Relaxed structures: Pm-3m PrB6(111) on P63/m Si3N4(10-10)

3 cells of PrB6(111) on 4 of Si3N4(10-10), with [10-1] along [0001]; the film is strained by +0.0% and −0.7% in the plane and +0.3% along its normal. The learned potential PET-MAD placed the film on the substrate, for up to three pairs of terminations. DFT then relaxed up to 6 Å on each side of the interface, with the rest of the substrate held and the rest of the film rigid, and the same atoms of each slab alone.

The interface (90 B, 96 N, 15 Pr and 72 Si atoms), relaxed in r2SCAN+rVV10:
273
Lattice="-5.8054 0 0 -2.9027 -15.1942 0 0 0 43.2" pbc="T T F"
N -6.529 -11.402 6.598
N -3.626 -11.402 6.598
N -6.529 -3.805 6.598
N -3.626 -3.805 6.598
N -6.533 -8.628 6.716
N -3.63 -8.628 6.716
N -3.63 -1.031 6.716
N -0.727 -1.031 6.716
Si -5.082 -7.828 6.777
Si -2.179 -7.828 6.777
Si -5.082 -0.231 6.777
Si -2.179 -0.231 6.777
N -7.983 -13.804 6.899
N -5.08 -13.804 6.899
N -5.08 -6.207 6.899
N -2.178 -6.207 6.899
Si -6.531 -12.862 7.304
Si -3.629 -12.862 7.304
Si -6.531 -5.265 7.304
Si -3.629 -5.265 7.304
Si -6.53 -10.186 7.671
Si -3.628 -10.186 7.671
Si -3.628 -2.588 7.671
Si -0.725 -2.588 7.671
N -5.079 -9.92 8.627
N -2.177 -9.92 8.627
N -5.079 -2.323 8.627
N -2.177 -2.323 8.627
N -6.531 -12.845 9.06
N -3.628 -12.845 9.06
N -6.531 -5.248 9.06
N -3.628 -5.248 9.06
Si -7.982 -12.785 10.003
Si -5.079 -12.785 10.003
Si -5.079 -5.188 10.003
Si -2.177 -5.188 10.003
Si -5.081 -9.795 10.363
Si -2.179 -9.795 10.363
Si -5.081 -2.198 10.363
Si -2.179 -2.198 10.363
N -6.533 -8.961 10.805
N -3.63 -8.961 10.805
N -3.63 -1.364 10.805
N -0.728 -1.364 10.805
N -7.983 -14.179 11.022
N -5.08 -14.179 11.022
N -5.08 -11.391 11.027
N -2.177 -11.391 11.027
N -5.08 -6.582 11.022
N -2.177 -6.582 11.022
N -5.08 -3.794 11.027
N -2.177 -3.794 11.027
Si -6.531 -14.979 11.514
Si -3.628 -14.979 11.514
Si -6.531 -7.382 11.514
Si -3.628 -7.382 11.514
Si -7.982 -11.611 12.75
Si -5.08 -11.611 12.75
Si -5.08 -4.014 12.75
Si -2.177 -4.014 12.75
N -6.531 -12.418 13.249
N -3.628 -12.418 13.249
N -6.531 -7.597 13.228
N -3.628 -7.597 13.228
N -6.531 -4.821 13.249
N -3.628 -4.821 13.249
N -3.628 0 13.228
N -0.726 0 13.228
N -5.08 -10.025 13.45
N -2.177 -10.025 13.45
N -5.08 -2.428 13.45
N -2.177 -2.428 13.45
Si -6.531 -9.189 13.899
Si -3.628 -9.189 13.899
Si -3.628 -1.592 13.899
Si -0.726 -1.592 13.899
Si -6.531 -13.817 14.272
Si -3.628 -13.817 14.272
Si -6.531 -6.22 14.272
Si -3.628 -6.22 14.272
N -7.983 -13.788 15.221
N -5.08 -13.788 15.221
N -5.08 -6.191 15.221
N -2.177 -6.191 15.221
N -6.531 -9.003 15.622
N -3.628 -9.003 15.622
N -3.628 -1.406 15.622
N -0.726 -1.406 15.622
Si -5.08 -8.974 16.571
Si -2.177 -8.974 16.571
Si -5.08 -1.377 16.571
Si -2.177 -1.377 16.571
Si -7.982 -13.602 16.944
Si -5.08 -13.602 16.944
Si -5.08 -6.005 16.944
Si -2.177 -6.005 16.944
N -6.531 -12.766 17.393
N -3.628 -12.766 17.393
N -6.531 -5.169 17.393
N -3.628 -5.169 17.393
N -5.08 -10.373 17.594
N -2.177 -10.373 17.594
N -5.08 -7.597 17.615
N -2.177 -7.597 17.615
N -5.08 -2.776 17.594
N -2.177 -2.776 17.594
N -5.08 0 17.615
N -2.177 0 17.615
Si -6.531 -11.18 18.093
Si -3.628 -11.18 18.093
Si -3.628 -3.583 18.093
Si -0.726 -3.583 18.093
Si -5.08 -7.812 19.329
Si -2.177 -7.812 19.329
Si -5.08 -0.215 19.329
Si -2.177 -0.215 19.329
N -6.506 -11.377 19.837
N -3.606 -11.371 19.842
N -3.649 -3.785 19.773
N -0.747 -3.789 19.765
N -3.625 -1.017 19.844
N -0.736 -1.021 19.836
N -6.529 -8.618 19.86
N -3.624 -8.614 19.863
N -5.111 -6.214 19.949
N -7.964 -13.814 20.036
N -5.055 -13.815 20.035
N -2.208 -6.212 19.956
Si -6.562 -5.381 20.389
Si -3.666 -5.381 20.391
Si -6.506 -12.985 20.498
Si -3.606 -12.977 20.506
Si -0.764 -2.447 20.838
Si -6.494 -10.006 20.91
Si -3.596 -9.997 20.917
Si -3.651 -2.441 20.852
N -2.203 -2.503 21.809
N -5.122 -2.408 21.754
N -2.129 -9.978 21.907
N -5.045 -9.942 21.904
N -6.583 -5.117 22.065
N -3.708 -5.141 22.072
N -6.487 -12.826 22.229
N -3.604 -12.79 22.243
Si -2.24 -5.279 22.95
Si -5.151 -5.207 23.013
Si -7.936 -12.79 23.205
Si -5.053 -12.823 23.207
N -2.234 -6.929 23.419
Si -5.161 -2.445 23.475
Si -2.255 -2.551 23.567
Si -4.949 -9.928 23.656
Si -2.073 -9.945 23.654
N -5.184 -6.8 23.719
N -8.061 -14.373 23.915
N -3.68 -1.635 23.866
N -0.831 -1.589 23.945
N -5.199 -3.968 24.147
N -5.199 -14.322 24.224
N -3.521 -9.102 24.228
N -7.665 -11.499 24.343
N -4.827 -11.518 24.274
N -2.307 -4.148 24.264
N -6.413 -9.129 24.373
Si -6.679 -7.278 24.446
Si -3.65 -7.313 24.357
Si -3.691 -15.156 24.498
Si -3.796 -0.077 24.469
B -2.575 -4.78 25.735
B -6.966 -11.378 25.805
B -5.109 -11.365 25.784
B -6.065 -9.837 25.952
B -3.466 -6.412 26.109
B -1.703 -6.351 26.113
B -0.49 -1.311 26.277
B -4.636 -0.966 26.324
Pr -5.559 -4.252 26.429
B -2.959 -14.968 26.475
Pr -2.892 -9.243 26.822
Pr -5.781 -14.03 26.928
B -2.7 -3.505 26.992
B -2.951 -13.495 27.143
B -7.882 -11.998 27.055
B -3.873 -11.977 27.07
B -5.737 -8.589 27.13
B -1.78 -2.011 27.082
B -3.522 -1.894 27.119
B -4.705 -7.058 27.15
B -6.457 -6.99 27.198
B -7.797 -13.005 28.543
B -2.88 -11.482 28.542
B -3.58 -3.016 28.483
B -1.825 -3.028 28.496
B -3.757 -12.979 28.592
B -4.785 -8.101 28.572
B -6.531 -8.018 28.605
B -5.578 -6.555 28.625
B -2.671 -1.49 28.561
Pr -2.676 -5.888 28.814
Pr -5.628 -0.751 29.055
Pr -5.717 -10.845 29.16
B -6.498 -3.693 29.503
B -4.748 -3.66 29.515
B -2.769 -0.105 29.537
B -6.62 -13.741 29.558
B -4.841 -13.734 29.576
B -2.776 -10.204 29.575
B -3.645 -8.712 29.588
B -1.898 -8.681 29.578
B -5.601 -5.188 29.565
B -6.567 -14.788 30.976
B -4.816 -14.77 30.982
B -5.709 -13.256 30.996
B -3.641 -9.705 31.014
B -1.898 -9.71 31.006
B -2.772 -8.186 31.008
B -6.53 -4.656 30.969
B -4.772 -4.638 30.983
B -5.654 -3.127 30.956
Pr -2.77 -12.586 31.448
Pr -5.673 -7.521 31.448
Pr -2.77 -2.457 31.448
B -5.672 -11.906 31.961
B -6.546 -10.393 31.962
B -4.802 -10.393 31.962
B -2.77 -6.841 31.961
B -3.643 -5.328 31.962
B -1.9 -5.328 31.962
B -5.672 -1.776 31.961
B -4.802 -0.264 31.962
B -0.741 -0.263 31.962
B -8.579 -14.947 33.403
B -6.55 -11.403 33.404
B -4.8 -11.403 33.405
B -5.676 -9.882 33.403
B -3.647 -6.338 33.404
B -1.897 -6.338 33.405
B -2.773 -4.817 33.403
B -4.8 -1.274 33.405
B -0.744 -1.274 33.404
Pr -5.671 -14.279 33.835
Pr -2.768 -9.214 33.835
Pr -5.671 -4.149 33.835
B -2.771 -13.588 34.381
B -7.714 -12.088 34.386
B -3.635 -12.087 34.388
B -5.674 -8.523 34.381
B -6.538 -7.022 34.388
B -4.811 -7.023 34.386
B -2.771 -3.459 34.381
B -3.635 -1.958 34.388
B -1.908 -1.959 34.386
B -7.718 -13.088 35.863
B -3.626 -13.087 35.864
B -2.77 -11.603 35.872
B -6.529 -8.022 35.864
B -4.816 -8.023 35.863
B -5.673 -6.538 35.872
B -3.626 -2.958 35.864
B -1.913 -2.958 35.863
B -2.77 -1.474 35.872
Pr -5.68 -10.905 36.197
Pr -2.777 -5.841 36.197
Pr -5.68 -0.776 36.197
B -6.477 -13.824 36.608
B -4.868 -13.822 36.614
B -2.768 -10.15 36.612
B -3.574 -8.759 36.608
B -1.965 -8.758 36.614
B -5.67 -5.086 36.612
B -6.477 -3.694 36.608
B -4.868 -3.693 36.614
B -2.768 -0.021 36.612

The strained slab of Pm-3m PrB6(111) alone (90 B and 15 Pr atoms), relaxed in r2SCAN+rVV10:
105
Lattice="-5.8054 0 0 -2.9027 -15.1942 0 0 0 24" pbc="T T F"
B -6.482 -11.339 6.849
B -4.866 -11.337 6.843
B -3.579 -6.275 6.849
B -1.963 -6.273 6.843
B -4.866 -1.208 6.843
B -0.676 -1.21 6.849
B -8.576 -15.004 6.852
B -5.673 -9.939 6.852
B -2.77 -4.874 6.852
Pr -5.681 -14.254 7.352
Pr -2.778 -9.189 7.352
Pr -5.681 -4.125 7.352
B -2.774 -13.573 7.645
B -7.71 -12.063 7.645
B -3.639 -12.065 7.639
B -5.677 -8.508 7.645
B -6.542 -7 7.639
B -4.807 -6.998 7.646
B -2.774 -3.443 7.645
B -3.639 -1.935 7.639
B -1.905 -1.933 7.645
B -7.705 -13.073 9.1
B -3.652 -13.072 9.099
B -2.776 -11.553 9.102
B -6.555 -8.007 9.099
B -4.802 -8.008 9.1
B -5.679 -6.488 9.102
B -3.652 -2.943 9.099
B -1.9 -2.943 9.1
B -2.776 -1.423 9.102
Pr -5.678 -10.881 9.64
Pr -2.776 -5.816 9.641
Pr -5.678 -0.752 9.641
B -6.559 -13.748 10.091
B -4.799 -13.746 10.09
B -2.778 -10.214 10.088
B -3.656 -8.683 10.091
B -1.896 -8.682 10.09
B -5.681 -5.149 10.088
B -4.799 -3.617 10.09
B -0.754 -3.618 10.091
B -2.778 -0.085 10.088
B -6.556 -14.766 11.52
B -4.804 -14.765 11.518
B -5.679 -13.241 11.523
B -3.653 -9.701 11.52
B -1.901 -9.7 11.518
B -2.776 -8.176 11.523
B -6.556 -4.636 11.52
B -4.804 -4.636 11.518
B -5.679 -3.112 11.523
Pr -2.776 -12.572 11.984
Pr -5.679 -7.508 11.984
Pr -2.776 -2.443 11.984
B -5.679 -11.892 12.497
B -6.552 -10.379 12.497
B -4.809 -10.379 12.498
B -2.776 -6.827 12.497
B -3.649 -5.314 12.497
B -1.906 -5.315 12.498
B -5.679 -1.763 12.497
B -4.809 -0.25 12.498
B -0.747 -0.25 12.497
B -8.585 -14.933 13.938
B -6.556 -11.39 13.939
B -4.806 -11.389 13.941
B -5.682 -9.868 13.938
B -3.653 -6.325 13.939
B -1.903 -6.325 13.941
B -2.78 -4.804 13.938
B -4.806 -1.26 13.941
B -0.75 -1.26 13.939
Pr -5.678 -14.265 14.371
Pr -2.775 -9.2 14.371
Pr -5.678 -4.136 14.371
B -2.777 -13.574 14.917
B -7.72 -12.075 14.921
B -3.642 -12.073 14.923
B -5.68 -8.51 14.917
B -6.545 -7.009 14.923
B -4.817 -7.01 14.921
B -2.777 -3.445 14.917
B -3.642 -1.944 14.923
B -1.915 -1.945 14.921
B -7.725 -13.074 16.399
B -3.633 -13.073 16.4
B -2.776 -11.59 16.407
B -6.535 -8.009 16.4
B -4.822 -8.009 16.399
B -5.679 -6.525 16.407
B -3.633 -2.944 16.4
B -1.919 -2.945 16.399
B -2.776 -1.46 16.407
Pr -5.686 -10.892 16.733
Pr -2.784 -5.827 16.733
Pr -5.686 -0.762 16.733
B -6.483 -13.81 17.144
B -4.874 -13.809 17.149
B -2.774 -10.137 17.148
B -3.58 -8.745 17.144
B -1.971 -8.744 17.149
B -5.677 -5.072 17.148
B -6.483 -3.681 17.144
B -4.874 -3.679 17.149
B -2.774 -0.007 17.148
